Relaxed crystal structures

YTi4N5 (I4/m), relaxed in r2SCAN:
{"group": "I4/m", "cell": {"a": 6.892, "c": 4.411}, "sites": [["Y", "2a", 0, 0, 0], ["Ti", "8h", 0.1959, 0.4026, 0], ["N", "2b", 0, 0, 0.5], ["N", "8h", 0.1033, 0.6843, 0]]}

YScZr8N10 (P4/m), relaxed in r2SCAN:
{"group": "P4/m", "cell": {"a": 7.278, "c": 4.605}, "sites": [["Y", "1a", 0, 0, 0], ["Sc", "1d", 0.5, 0.5, 0.5], ["Zr", "4j", 0.2025, 0.399, 0], ["Zr", "4k", 0.6977, 0.8967, 0.5], ["N", "1b", 0, 0, 0.5], ["N", "1c", 0.5, 0.5, 0], ["N", "4j", 0.1002, 0.6921, 0], ["N", "4k", 0.598, 0.2031, 0.5]]}
